Relaxed structures: R-3c AlF3(10-14) on Pm-3m PbTiO3(110)

2 cells of AlF3(10-14) on 3 of PbTiO3(110), with [20-2-1] along [1-11]; the film is strained by +0.4% and −1.7% in the plane and −0.3% along its normal. The learned potential PET-MAD placed the film on the substrate, for up to three pairs of terminations. DFT then relaxed up to 6 Å on each side of the interface, with the rest of the substrate held and the rest of the film rigid, and the same atoms of each slab alone.

The interface (32 Al, 96 F, 63 O, 21 Pb and 21 Ti atoms), relaxed in r2SCAN+rVV10:
233
Lattice="3.9296 5.5573 0 -7.8592 5.5573 0 0 0 53.76" pbc="T T F"
O -1.952 3.833 6.903
O 1.977 3.833 6.903
O -1.952 9.391 6.903
Pb -3.912 4.952 7.362
Pb 0.018 4.952 7.362
Pb -3.912 10.509 7.362
O -3.921 2.857 8.358
O 0.009 2.857 8.358
O -3.921 8.415 8.358
Ti -1.95 2.837 8.537
Ti 1.98 2.837 8.537
Ti -1.95 8.394 8.537
O -5.886 6.783 9.514
O -1.956 6.783 9.514
O 1.974 6.783 9.514
O -1.967 4.083 9.81
O 1.962 4.083 9.81
O -1.967 9.64 9.81
Ti -5.807 5.706 11.013
Ti -1.877 5.706 11.013
Ti 2.053 5.706 11.013
Pb -3.885 3.034 11.229
Pb 0.045 3.034 11.229
O -3.938 5.512 11.152
O -0.008 5.512 11.152
Pb -3.885 8.591 11.229
O -3.938 11.069 11.152
O -1.965 1.389 12.472
O -5.894 4.168 12.472
O -1.965 4.168 12.472
O 1.965 4.168 12.472
O -5.894 6.947 12.472
O -1.965 6.947 12.472
Pb 0 0 13.861
O -3.93 2.779 13.861
Ti -1.965 2.779 13.861
O 0 2.779 13.861
Ti 1.965 2.779 13.861
Pb -3.93 5.557 13.861
Pb 0 5.557 13.861
O -3.93 8.336 13.861
Ti -1.965 8.336 13.861
O -1.965 1.389 15.251
O -5.894 4.168 15.251
O -1.965 4.168 15.251
O 1.965 4.168 15.251
O -5.894 6.947 15.251
O -1.965 6.947 15.251
O 0 0 16.64
Pb -3.93 2.779 16.64
Pb 0 2.779 16.64
Ti -5.894 5.557 16.64
O -3.93 5.557 16.64
Ti -1.965 5.557 16.64
O 0 5.557 16.64
Ti 1.965 5.557 16.64
Pb -3.93 8.336 16.64
O -1.965 1.389 18.029
O -5.894 4.168 18.029
O -1.965 4.168 18.029
O 1.965 4.168 18.029
O -5.894 6.947 18.029
O -1.965 6.947 18.029
Pb 0 0 19.419
O -3.93 2.779 19.419
Ti -1.965 2.779 19.419
O 0 2.779 19.419
Ti 1.965 2.779 19.419
Pb -3.93 5.557 19.419
Pb 0 5.557 19.419
O -3.93 8.336 19.419
Ti -1.965 8.336 19.419
O -5.845 6.85 20.701
O -1.949 4.166 20.843
O 1.897 6.944 20.831
O -1.946 9.642 20.778
O 1.939 4.106 20.871
O -1.982 6.907 20.865
Pb -3.856 2.894 22.065
O 3.905 5.532 22.087
Ti -5.905 5.597 22.142
O -3.917 5.372 22.238
Ti -1.949 5.565 22.157
Pb -4.082 8.497 22.215
O -0.031 5.63 22.335
Ti 2.005 5.683 22.284
Pb 0.181 2.835 22.424
O -5.809 6.889 23.385
O 1.959 4.177 23.625
O -2.187 9.715 23.573
O -1.842 4.152 23.674
O -2.222 6.807 23.844
O 2.075 6.814 23.768
O -3.873 2.738 24.59
O 0.123 2.594 24.832
Pb -4.072 5.846 24.84
Ti -1.75 8.407 24.774
Ti -1.872 2.925 25.014
Pb -0.043 5.757 24.958
Pb -7.683 5.733 25.176
O -4.399 8.145 25.328
Ti 1.899 3.382 25.372
O 2.147 5.026 26.273
O -1.391 3.831 26.457
O -1.853 8.739 26.456
F 1.057 7.231 26.656
F -2.983 6.215 26.987
F 1.119 2.861 27.122
F -7.015 5.178 27.377
F -0.826 1.681 27.949
Al 1.727 6.089 27.887
Al -0.401 3.443 27.974
F 0.211 5.149 27.958
F -4.661 4.82 28.117
Al -2.249 9.327 28.083
F -3.733 8.21 28.175
Al -4.036 6.475 28.317
F -1.747 3.991 29.04
F 2.608 5.035 29.033
F -5.602 6.863 29.028
F -1.306 8.003 28.98
F 1.017 7.056 29.335
F 0.587 3.165 29.519
F -3.138 6.098 29.722
F -2.784 9.921 29.697
Al -0.331 7.572 30.448
F 0.168 0.937 30.539
F -3.701 3.716 30.521
F -0.855 5.859 30.514
Al -6.29 7.596 30.535
Al -2.264 4.768 30.583
F -4.855 8.661 30.571
Al -4.287 10.349 30.561
F -1.362 3.569 31.526
F 2.141 5.264 31.528
F -5.319 6.388 31.515
F -1.749 8.039 31.519
F 0.989 2.8 32.043
F 0.637 7.228 31.962
F -2.906 5.544 32.08
F -3.361 10.028 32.08
F -0.987 1.574 33.028
Al -0.438 3.271 33.026
F -4.916 4.353 33.028
F 0.11 4.969 33.023
Al -4.368 6.05 33.026
Al 1.527 6.049 33.026
F -3.82 7.747 33.023
Al -2.403 8.828 33.026
F -1.865 3.758 34.016
F 2.461 4.862 34.017
F -5.794 6.537 34.016
F -1.469 7.641 34.017
F 0.511 2.955 34.525
F -3.419 5.733 34.525
F 0.908 6.836 34.524
F -3.022 9.615 34.524
F 0.029 0.686 35.51
F -3.901 3.465 35.51
Al -2.484 4.546 35.514
F -1.068 5.628 35.516
Al -6.413 7.324 35.514
Al -0.519 7.325 35.514
F -4.997 8.406 35.516
Al -4.449 10.103 35.514
F -1.55 3.359 36.504
F 1.984 5.033 36.504
F -5.479 6.137 36.504
F -1.946 7.812 36.504
F 0.827 2.554 37.011
F -3.103 5.332 37.011
F 0.43 7.008 37.013
F -3.5 9.787 37.013
F -1.149 1.345 38.003
Al -0.6 3.042 38.002
F -5.078 4.124 38.003
F -0.052 4.74 37.998
Al -4.53 5.821 38.002
Al 1.365 5.82 38.001
F -3.982 7.518 37.998
Al -2.564 8.599 38.001
F -2.027 3.53 38.991
F 2.299 4.633 38.992
F -5.956 6.308 38.991
F -1.631 7.412 38.992
F 0.349 2.726 39.5
F -3.581 5.504 39.5
F 0.746 6.607 39.499
F -3.184 9.386 39.499
F -0.133 0.457 40.486
F -4.063 3.236 40.486
Al -2.645 4.317 40.489
F -1.23 5.399 40.491
Al -6.575 7.095 40.489
Al -0.681 7.096 40.489
F -5.159 8.177 40.491
Al -4.611 9.874 40.489
F -1.703 3.111 41.466
F 1.798 4.804 41.465
F -5.633 5.89 41.466
F -2.132 7.582 41.465
F 0.687 2.306 42.013
F -3.243 5.085 42.013
F 0.245 6.791 42.013
F -3.684 9.57 42.013
F -1.318 1.085 42.956
Al -0.752 2.78 42.978
F -5.248 3.863 42.956
F -0.247 4.494 42.956
Al -4.682 5.559 42.978
Al 1.168 5.589 42.979
F -4.176 7.273 42.956
Al -2.762 8.368 42.979
F -2.201 3.197 43.935
F 2.038 4.364 43.94
F -6.131 5.975 43.935
F -1.891 7.142 43.94
F 0.151 2.47 44.538
F -3.779 5.249 44.538
F 0.572 6.344 44.536
F -3.357 9.122 44.536
F -1.407 5.117 45.311
F 3.584 5.758 45.31
F -5.337 7.896 45.311
F -0.346 8.536 45.31
Al -2.801 3.999 45.397
Al -6.731 6.778 45.397
Al -0.929 6.846 45.4
Al -4.858 9.625 45.4
F -2.346 3.346 46.842
F -6.275 6.125 46.842
F 2.252 4.278 46.854
F -1.678 7.056 46.854

The strained slab of R-3c AlF3(10-14) alone (32 Al and 96 F atoms), relaxed in r2SCAN+rVV10:
128
Lattice="3.9296 5.5573 0 -7.8592 5.5573 0 0 0 33.6" pbc="T T F"
F -3.357 6.088 6.787
F 1.242 7.002 6.786
F 0.741 3.245 6.888
F -2.807 9.924 6.891
Al -0.155 3.505 8.246
Al -4.126 6.301 8.224
Al 1.699 6.348 8.223
Al -2.26 9.164 8.246
F -0.768 1.829 8.311
F -4.703 4.606 8.297
F 0.292 5.24 8.298
F -3.635 8.026 8.311
F -1.677 4.019 9.078
F 2.674 5.105 9.089
F -5.624 6.805 9.089
F -1.268 7.9 9.077
F 0.767 3.229 9.723
F -3.157 5.992 9.673
F 1.085 7.158 9.672
F -2.827 9.938 9.724
Al -2.278 4.773 10.636
Al -0.357 7.583 10.635
F 0.209 0.942 10.673
F -3.715 3.716 10.655
F -0.874 5.875 10.657
Al -6.208 7.553 10.656
F -4.798 8.65 10.672
Al -4.285 10.361 10.656
F -1.351 3.581 11.609
F 2.135 5.277 11.611
F -5.283 6.353 11.612
F -1.789 8.059 11.61
F -2.913 5.559 12.149
F 0.597 7.246 12.147
F 1.026 2.775 12.171
F -3.341 10.033 12.171
F -0.976 1.571 13.133
Al -0.428 3.269 13.132
F -4.906 4.35 13.133
F 0.12 4.966 13.128
Al -4.358 6.047 13.132
Al 1.537 6.047 13.131
F -3.81 7.745 13.128
Al -2.392 8.825 13.131
F -1.854 3.756 14.121
F 2.471 4.86 14.122
F -5.784 6.534 14.121
F -1.459 7.638 14.122
F 0.521 2.952 14.63
F -3.409 5.731 14.63
F 0.918 6.833 14.629
F -3.012 9.612 14.629
F 0.039 0.683 15.616
F -3.891 3.462 15.616
Al -2.473 4.543 15.619
F -1.057 5.625 15.621
Al -6.403 7.322 15.619
Al -0.509 7.322 15.619
F -4.987 8.403 15.621
Al -4.439 10.101 15.619
F -1.54 3.356 16.61
F 1.994 5.031 16.609
F -5.469 6.135 16.61
F -1.935 7.809 16.609
F 0.837 2.551 17.117
F -3.093 5.33 17.117
F 0.44 7.005 17.118
F -3.49 9.784 17.118
F -1.138 1.342 18.109
Al -0.59 3.04 18.107
F -5.068 4.121 18.109
F -0.042 4.737 18.103
Al -4.52 5.818 18.107
Al 1.375 5.818 18.107
F -3.972 7.516 18.103
Al -2.554 8.596 18.107
F -2.016 3.527 19.097
F 2.309 4.631 19.097
F -5.946 6.305 19.097
F -1.621 7.409 19.097
F 0.359 2.723 19.605
F -3.571 5.502 19.605
F 0.756 6.605 19.604
F -3.174 9.383 19.604
F -0.123 0.455 20.591
F -4.053 3.233 20.591
Al -2.635 4.314 20.594
F -1.219 5.396 20.596
Al -6.565 7.093 20.594
Al -0.671 7.093 20.595
F -5.149 8.175 20.596
Al -4.601 9.872 20.595
F -1.693 3.109 21.571
F 1.808 4.801 21.571
F -5.623 5.887 21.571
F -2.122 7.58 21.571
F 0.697 2.303 22.118
F -3.233 5.082 22.118
F 0.255 6.789 22.118
F -3.674 9.567 22.118
F -1.308 1.082 23.061
Al -0.742 2.778 23.084
F -5.238 3.861 23.061
F -0.236 4.491 23.061
Al -4.672 5.556 23.084
Al 1.178 5.587 23.084
F -4.166 7.27 23.061
Al -2.752 8.365 23.084
F -2.191 3.194 24.04
F 2.049 4.361 24.045
F -6.12 5.973 24.04
F -1.881 7.14 24.045
F 0.161 2.468 24.643
F -3.769 5.246 24.643
F 0.582 6.341 24.641
F -3.347 9.12 24.641
F -1.397 5.114 25.416
F 3.594 5.755 25.416
F -5.327 7.893 25.416
F -0.335 8.534 25.416
Al -2.791 3.997 25.502
Al -6.721 6.775 25.502
Al -0.919 6.844 25.506
Al -4.848 9.622 25.506
F -2.336 3.344 26.947
F -6.265 6.122 26.947
F 2.262 4.275 26.959
F -1.668 7.054 26.959

The interface (32 Al, 96 F, 63 O, 21 Pb and 21 Ti atoms), relaxed in r2SCAN+rVV10:
233
Lattice="3.9296 5.5573 0 -7.8592 5.5573 0 0 0 53.76" pbc="T T F"
O -1.952 3.833 6.777
O 1.977 3.833 6.777
O -1.952 9.391 6.777
Pb -3.912 4.952 7.236
Pb 0.018 4.952 7.236
Pb -3.912 10.509 7.236
O -3.921 2.857 8.232
O 0.009 2.857 8.232
O -3.921 8.415 8.232
Ti -1.95 2.837 8.411
Ti 1.98 2.837 8.411
Ti -1.95 8.394 8.411
O -5.886 6.783 9.387
O -1.956 6.783 9.387
O 1.974 6.783 9.387
O -1.967 4.083 9.684
O 1.962 4.083 9.684
O -1.967 9.64 9.684
Ti -5.807 5.706 10.887
Ti -1.877 5.706 10.887
Ti 2.053 5.706 10.887
O -3.938 5.512 11.026
O -0.008 5.512 11.026
O -3.938 11.069 11.026
Pb -3.885 3.034 11.103
Pb 0.045 3.034 11.103
Pb -3.885 8.591 11.103
O -1.965 1.389 12.346
O -5.894 4.168 12.346
O -1.965 4.168 12.346
O 1.965 4.168 12.346
O -5.894 6.947 12.346
O -1.965 6.947 12.346
Pb 0 0 13.735
O -3.93 2.779 13.735
Ti -1.965 2.779 13.735
O 0 2.779 13.735
Ti 1.965 2.779 13.735
Pb -3.93 5.557 13.735
Pb 0 5.557 13.735
O -3.93 8.336 13.735
Ti -1.965 8.336 13.735
O -1.965 1.389 15.124
O -5.894 4.168 15.124
O -1.965 4.168 15.124
O 1.965 4.168 15.124
O -5.894 6.947 15.124
O -1.965 6.947 15.124
O 0 0 16.514
Pb -3.93 2.779 16.514
Pb 0 2.779 16.514
Ti -5.894 5.557 16.514
O -3.93 5.557 16.514
Ti -1.965 5.557 16.514
O 0 5.557 16.514
Ti 1.965 5.557 16.514
Pb -3.93 8.336 16.514
O -1.965 1.389 17.903
O -5.894 4.168 17.903
O -1.965 4.168 17.903
O 1.965 4.168 17.903
O -5.894 6.947 17.903
O -1.965 6.947 17.903
Pb 0 0 19.292
O -3.93 2.779 19.292
Ti -1.965 2.779 19.292
O 0 2.779 19.292
Ti 1.965 2.779 19.292
Pb -3.93 5.557 19.292
Pb 0 5.557 19.292
O -3.93 8.336 19.292
Ti -1.965 8.336 19.292
O 1.941 4.156 20.623
O -1.981 4.101 20.698
O -5.866 6.913 20.689
O -1.959 6.89 20.703
O 1.928 6.9 20.691
O -1.936 9.661 20.69
Pb -0.004 2.921 22.05
Ti 1.943 5.608 22.048
O -3.932 11.02 22.011
Pb -3.91 2.96 22.081
O -3.908 5.424 22.078
O -0.022 5.418 22.087
Ti -5.874 5.631 22.053
Ti -1.955 5.654 22.098
Pb -3.917 8.473 22.119
O 1.972 3.96 23.253
O -1.998 4.007 23.461
O -5.813 6.713 23.53
O -1.949 9.62 23.459
O 1.885 6.719 23.597
O -2 6.766 23.609
Pb -0.028 0.079 24.662
O -0.014 2.456 24.686
Ti 1.947 2.922 24.819
Pb -3.859 5.786 24.828
O -3.905 8.162 24.798
Ti -1.895 2.887 24.889
Pb 0.062 5.648 24.876
O -0.09 8.256 25.027
Ti -1.959 8.599 24.956
O 1.693 4.194 25.915
O -1.476 4.069 26.168
F -5.672 7.084 26.407
O -2.214 9.672 26.412
F 1.599 7.187 26.607
F 3.537 5.66 26.899
F -2.463 6.17 27.039
F -0.09 5.809 27.714
F -4.113 8.523 27.745
Al -1.627 4.774 27.811
Al -3.318 10.163 27.831
F -3.046 3.609 28.036
Al 0.624 7.418 28.025
Al -5.331 7.336 28.103
F -6.573 6.185 28.428
F -0.55 3.552 28.831
F -4.27 6.244 28.946
F -0.818 7.745 28.982
F 3.183 4.942 29.119
F -2.328 9.596 29.245
F 1.821 2.782 29.336
F 1.651 7.008 29.345
F -1.997 5.401 29.485
F -0.092 1.477 30.437
Al 0.401 3.185 30.377
F -4.004 4.181 30.45
F 0.994 4.863 30.443
Al -1.474 8.628 30.439
Al 2.499 5.848 30.453
Al -3.412 5.864 30.485
F -2.888 7.561 30.513
F -0.982 3.619 31.421
F -4.87 6.36 31.433
F -0.543 7.48 31.452
F -4.505 10.259 31.508
F 1.441 2.786 31.882
F 1.818 6.697 31.913
F -2.117 9.478 31.902
F -2.494 5.573 31.985
F -2.976 3.3 32.941
Al -1.559 4.381 32.945
F -0.143 5.463 32.947
F -6.906 6.079 32.941
Al -5.488 7.16 32.945
Al 0.406 7.16 32.945
F -4.072 8.242 32.947
Al -3.524 9.939 32.945
F -0.625 3.194 33.935
F 2.909 4.869 33.935
F -4.555 5.973 33.935
F -1.021 7.647 33.935
F -2.178 5.168 34.442
F 1.354 6.844 34.444
F -6.108 7.947 34.442
F -2.575 9.622 34.444
F -0.224 1.181 35.434
Al 0.325 2.878 35.433
F -4.153 3.959 35.434
F 0.873 4.575 35.429
Al -3.605 5.656 35.433
Al 2.29 5.656 35.432
F -3.057 7.354 35.429
Al -1.64 8.434 35.432
F -1.102 3.365 36.422
F -5.031 6.143 36.422
F -0.706 7.247 36.423
F -4.636 10.026 36.423
F 1.274 2.561 36.931
F -2.656 5.34 36.931
F 1.671 6.443 36.93
F -2.259 9.221 36.93
F -3.138 3.071 37.916
Al -1.721 4.152 37.92
F -0.305 5.234 37.922
F -7.068 5.85 37.916
Al -5.65 6.931 37.92
Al 0.244 6.931 37.92
F -4.234 8.013 37.922
Al -3.686 9.71 37.92
F -0.787 2.965 38.91
F 2.747 4.64 38.91
F -4.717 5.744 38.91
F -1.183 7.418 38.91
F -2.34 4.939 39.418
F 1.192 6.615 39.419
F -6.27 7.717 39.418
F -2.737 9.393 39.419
F -0.386 0.952 40.41
Al 0.163 2.649 40.408
F -4.315 3.73 40.41
F 0.711 4.346 40.404
Al -3.767 5.427 40.408
Al 2.128 5.427 40.408
F -3.219 7.125 40.404
Al -1.802 8.205 40.408
F -1.289 3.125 41.386
F -5.219 5.903 41.386
F -0.88 7.018 41.419
F -4.81 9.797 41.419
F 1.107 2.351 41.922
F -2.823 5.13 41.922
F 1.534 6.19 41.934
F -2.396 8.968 41.934
F -3.32 2.82 42.852
Al -1.909 3.915 42.889
F -0.469 4.973 42.871
F -7.249 5.599 42.852
Al -5.839 6.694 42.889
Al 0.096 6.671 42.91
F -4.398 7.751 42.871
Al -3.834 9.449 42.91
F -1.021 2.661 43.8
F -4.951 5.44 43.8
F 2.608 4.287 43.937
F -1.322 7.065 43.937
F -2.473 4.645 44.456
F 1.018 6.365 44.463
F -6.403 7.424 44.456
F -2.911 9.144 44.463
F -0.487 0.632 45.224
F -4.417 3.411 45.224
F 0.556 4.047 45.227
F -3.373 6.826 45.227
Al -0.078 2.378 45.275
Al -4.008 5.156 45.275
Al 1.978 5.154 45.362
Al -1.951 7.933 45.362
F -0.984 2.645 46.639
F -4.914 5.424 46.639
F 2.204 4.851 46.969
F -1.726 7.63 46.969

The strained slab of R-3c AlF3(10-14) alone (32 Al and 96 F atoms), relaxed in r2SCAN+rVV10:
128
Lattice="3.9296 5.5573 0 -7.8592 5.5573 0 0 0 33.6" pbc="T T F"
F -1.895 5.344 6.713
F -2.542 9.997 6.673
F 1.921 2.742 6.839
F 1.568 7.129 6.795
Al -1.403 4.679 8.136
Al -3.295 10.189 8.124
F -2.804 3.563 8.211
F 0.063 5.71 8.213
F -6.728 6.357 8.225
Al 0.674 7.387 8.154
Al -5.362 7.503 8.163
F -3.865 8.488 8.195
F -0.422 3.437 9.002
F 3.072 5.135 8.996
F -4.367 6.236 8.993
F -0.846 7.901 8.987
F -2.011 5.483 9.59
F 1.6 7.11 9.629
F -5.919 8.27 9.649
F -2.323 9.873 9.572
Al -3.454 5.913 10.548
Al -1.446 8.659 10.545
F -0.032 1.425 10.587
Al 0.477 3.136 10.57
F -3.972 4.206 10.566
F 1.044 4.831 10.585
Al 2.488 5.883 10.566
F -2.885 7.605 10.566
F -0.961 3.611 11.524
F -4.885 6.394 11.521
F -0.523 7.471 11.527
F -4.447 10.243 11.525
F 1.421 2.806 12.085
F -2.5 5.578 12.062
F 1.858 6.666 12.08
F -2.082 9.45 12.056
F -2.976 3.297 13.043
Al -1.559 4.378 13.046
F -0.143 5.459 13.048
F -6.906 6.075 13.043
Al -5.488 7.156 13.046
Al 0.406 7.157 13.047
F -4.072 8.238 13.048
Al -3.524 9.935 13.047
F -0.625 3.191 14.037
F 2.909 4.865 14.036
F -4.555 5.969 14.037
F -1.021 7.644 14.036
F -2.178 5.164 14.544
F 1.355 6.84 14.545
F -6.108 7.943 14.544
F -2.575 9.619 14.545
F -0.224 1.177 15.536
Al 0.325 2.874 15.534
F -4.153 3.956 15.536
F 0.873 4.572 15.53
Al -3.605 5.653 15.534
Al 2.29 5.652 15.534
F -3.057 7.35 15.53
Al -1.64 8.431 15.534
F -1.102 3.361 16.524
F -5.031 6.14 16.524
F -0.706 7.244 16.524
F -4.635 10.023 16.524
F 1.274 2.558 17.033
F -2.656 5.336 17.033
F 1.671 6.439 17.032
F -2.259 9.218 17.032
F -3.138 3.068 18.018
Al -1.721 4.148 18.022
F -0.305 5.23 18.024
F -7.067 5.846 18.018
Al -5.65 6.927 18.022
Al 0.244 6.928 18.022
F -4.234 8.009 18.024
Al -3.686 9.706 18.022
F -0.787 2.961 19.012
F 2.747 4.636 19.012
F -4.716 5.74 19.012
F -1.183 7.415 19.012
F -2.34 4.935 19.519
F 1.193 6.611 19.521
F -6.269 7.714 19.519
F -2.737 9.39 19.521
F -0.386 0.948 20.511
Al 0.163 2.645 20.51
F -4.315 3.727 20.511
F 0.711 4.343 20.506
Al -3.767 5.424 20.51
Al 2.128 5.423 20.509
F -3.219 7.121 20.506
Al -1.801 8.202 20.509
F -1.289 3.121 21.488
F -5.218 5.9 21.488
F -0.88 7.015 21.521
F -4.81 9.793 21.521
F 1.107 2.348 22.024
F -2.823 5.127 22.024
F 1.534 6.186 22.035
F -2.396 8.965 22.035
F -3.32 2.817 22.954
Al -1.909 3.911 22.991
F -0.468 4.969 22.973
F -7.249 5.595 22.954
Al -5.839 6.69 22.991
Al 0.096 6.667 23.012
F -4.398 7.748 22.973
Al -3.834 9.446 23.012
F -1.021 2.658 23.902
F -4.95 5.437 23.902
F 2.608 4.283 24.039
F -1.321 7.062 24.039
F -2.473 4.642 24.558
F 1.018 6.362 24.565
F -6.403 7.42 24.558
F -2.911 9.14 24.565
F -0.487 0.629 25.326
F -4.417 3.407 25.326
F 0.556 4.044 25.329
F -3.373 6.823 25.329
Al -0.078 2.374 25.377
Al -4.007 5.153 25.377
Al 1.978 5.15 25.463
Al -1.951 7.929 25.463
F -0.984 2.641 26.741
F -4.914 5.42 26.741
F 2.204 4.848 27.071
F -1.725 7.626 27.071

The interface (32 Al, 96 F, 63 O, 21 Pb and 21 Ti atoms), relaxed in r2SCAN+rVV10:
233
Lattice="3.9296 5.5573 0 -7.8592 5.5573 0 0 0 53.76" pbc="T T F"
O -1.952 3.833 6.761
O 1.977 3.833 6.761
O -1.952 9.391 6.761
Pb -3.912 4.952 7.22
Pb 0.018 4.952 7.22
Pb -3.912 10.509 7.22
O -3.921 2.857 8.216
O 0.009 2.857 8.216
O -3.921 8.415 8.216
Ti -1.95 2.837 8.395
Ti 1.98 2.837 8.395
Ti -1.95 8.394 8.395
O -5.886 6.783 9.372
O -1.956 6.783 9.372
O 1.974 6.783 9.372
O -1.967 4.083 9.668
O 1.962 4.083 9.668
O -1.967 9.64 9.668
Ti -5.807 5.706 10.871
Ti -1.877 5.706 10.871
Ti 2.053 5.706 10.871
O -3.938 5.512 11.01
O -0.008 5.512 11.01
O -3.938 11.069 11.01
Pb -3.885 3.034 11.088
Pb 0.045 3.034 11.088
Pb -3.885 8.591 11.088
O -1.965 1.389 12.33
O -5.894 4.168 12.33
O -1.965 4.168 12.33
O 1.965 4.168 12.33
O -5.894 6.947 12.33
O -1.965 6.947 12.33
Pb 0 0 13.719
O -3.93 2.779 13.719
Ti -1.965 2.779 13.719
O 0 2.779 13.719
Ti 1.965 2.779 13.719
Pb -3.93 5.557 13.719
Pb 0 5.557 13.719
O -3.93 8.336 13.719
Ti -1.965 8.336 13.719
O -1.965 1.389 15.109
O -5.894 4.168 15.109
O -1.965 4.168 15.109
O 1.965 4.168 15.109
O -5.894 6.947 15.109
O -1.965 6.947 15.109
O 0 0 16.498
Pb -3.93 2.779 16.498
Pb 0 2.779 16.498
Ti -5.894 5.557 16.498
O -3.93 5.557 16.498
Ti -1.965 5.557 16.498
O 0 5.557 16.498
Ti 1.965 5.557 16.498
Pb -3.93 8.336 16.498
O -1.965 1.389 17.887
O -5.894 4.168 17.887
O -1.965 4.168 17.887
O 1.965 4.168 17.887
O -5.894 6.947 17.887
O -1.965 6.947 17.887
Pb 0 0 19.277
O -3.93 2.779 19.277
Ti -1.965 2.779 19.277
O 0 2.779 19.277
Ti 1.965 2.779 19.277
Pb -3.93 5.557 19.277
Pb 0 5.557 19.277
O -3.93 8.336 19.277
Ti -1.965 8.336 19.277
O 1.951 4.182 20.602
O -5.828 4.13 20.673
O -1.996 4.159 20.683
O -5.87 6.913 20.671
O -1.951 6.907 20.687
O 1.922 6.923 20.682
Ti -5.936 5.602 22.027
Ti -1.945 5.604 22.001
O -3.926 11.037 22.042
Pb -3.892 2.926 22.054
O -3.896 5.453 22.13
O -0.026 5.493 22.104
Ti 1.948 5.596 22.051
Pb 0.05 2.86 22.186
Pb -4.082 8.416 22.178
O 1.91 3.962 23.236
O -1.963 4.099 23.473
O -5.844 4.17 23.528
O -5.788 6.805 23.454
O 1.938 6.724 23.582
O -2.016 6.798 23.617
O 0 2.613 24.613
Pb -3.969 5.685 24.582
O 0.03 8.245 24.726
O -3.974 8.321 24.663
Pb -0.025 0.082 24.764
Pb 0.064 5.679 24.761
Ti -1.941 8.368 24.772
Ti -1.944 2.942 24.892
Ti 1.947 2.986 25.005
O 2.047 4.536 25.721
O -1.639 3.953 26.362
F -5.298 6.938 26.446
F 1.593 6.954 26.405
O -2.026 8.586 26.539
F 0.718 2.888 26.98
F -3.486 10.791 26.995
F 0.109 5.465 27.697
Al -0.566 3.73 27.833
Al -2.692 9.526 27.915
F -5.122 5.054 28.013
F -4.183 8.441 28.033
Al 1.357 6.653 28.105
Al -4.758 6.782 28.107
F -1.19 2.12 28.352
F 0.3 7.742 28.945
F -3.296 6.319 28.989
F -1.761 4.383 29.163
F 0.568 3.563 29.265
F -1.98 8.581 29.334
F -3.474 10.521 29.266
F 1.947 5.687 29.435
F -5.823 7.048 29.435
F -3.994 4.263 30.422
Al -2.603 5.37 30.416
F -1.203 6.454 30.48
Al -0.669 8.15 30.468
F -0.15 1.493 30.622
Al 1.243 2.62 30.591
Al 3.302 5.321 30.588
F -5.129 9.181 30.611
F -3.554 6.492 31.518
F 0.736 7.648 31.511
F 0.417 3.776 31.636
F -3.181 10.47 31.63
F -1.949 4.53 31.903
F 2.264 5.673 32.023
F -5.931 7.307 32.02
F -1.646 8.494 31.954
F -1.143 2.38 33.044
Al -0.595 4.076 33.042
F -5.073 5.159 33.044
F -0.048 5.772 33.038
Al -4.525 6.854 33.042
Al 1.369 6.855 33.042
F -3.978 8.551 33.038
Al -2.561 9.633 33.042
F -3.495 2.48 34.032
F 0.835 3.591 34.032
F -7.425 5.258 34.032
F -3.094 6.37 34.032
F -1.543 4.397 34.539
F 1.984 6.066 34.541
F -5.473 7.176 34.539
F -1.946 8.844 34.541
F 0.032 1.719 35.526
Al 1.45 2.801 35.53
F -3.897 4.497 35.526
Al -2.479 5.58 35.53
Al 3.416 5.579 35.529
F -1.062 6.662 35.531
Al -0.514 8.358 35.529
F -4.992 9.441 35.531
F -3.013 2.316 36.52
F 0.515 3.983 36.519
F -6.943 5.095 36.52
F -3.414 6.762 36.519
F -1.865 4.791 37.028
F 2.467 5.901 37.027
F -5.794 7.569 37.028
F -1.462 8.68 37.027
F -0.981 2.609 38.019
Al -0.433 4.305 38.017
F -4.911 5.388 38.019
F 0.113 6.001 38.014
Al -4.363 7.083 38.017
Al 1.531 7.084 38.017
F -3.816 8.78 38.014
Al -2.399 9.862 38.017
F -3.333 2.709 39.007
F 0.997 3.82 39.008
F -7.263 5.487 39.007
F -2.932 6.599 39.008
F -1.381 4.626 39.515
F 2.146 6.294 39.516
F -5.311 7.405 39.515
F -1.784 9.073 39.516
Al -0.352 0.251 40.505
F 0.194 1.948 40.501
Al -4.282 3.03 40.505
Al 1.612 3.03 40.505
F -3.735 4.726 40.501
Al -2.318 5.809 40.505
F -0.9 6.891 40.507
F -4.83 9.67 40.507
F -2.835 2.567 41.492
F 0.673 4.234 41.476
F -6.765 5.346 41.492
F -3.256 7.012 41.476
F -1.711 5.051 42.032
F 2.652 6.132 42.021
F -5.641 7.83 42.032
F -1.278 8.911 42.021
Al -2.212 1.77 42.994
F -0.793 2.855 42.968
Al -6.141 4.549 42.994
Al -0.268 4.559 42.99
F -4.723 5.634 42.968
F 0.281 6.261 42.963
Al -4.198 7.338 42.99
F -3.649 9.04 42.963
F -3.073 2.991 43.974
F 1.178 4.155 43.962
F -7.002 5.77 43.974
F -2.751 6.934 43.962
F -1.155 4.856 44.548
F -5.085 7.635 44.548
F 2.291 6.586 44.554
F -1.639 9.365 44.554
F 0.387 2.227 45.28
F -3.542 5.005 45.28
F -0.681 7.15 45.288
F -4.61 9.929 45.288
Al -0.156 0.524 45.411
Al -4.085 3.303 45.411
Al 1.799 3.314 45.406
Al -2.131 6.092 45.406
F 1.447 3.793 46.938
F -2.483 6.572 46.938
F -3.627 3.186 46.985
F -7.557 5.964 46.985
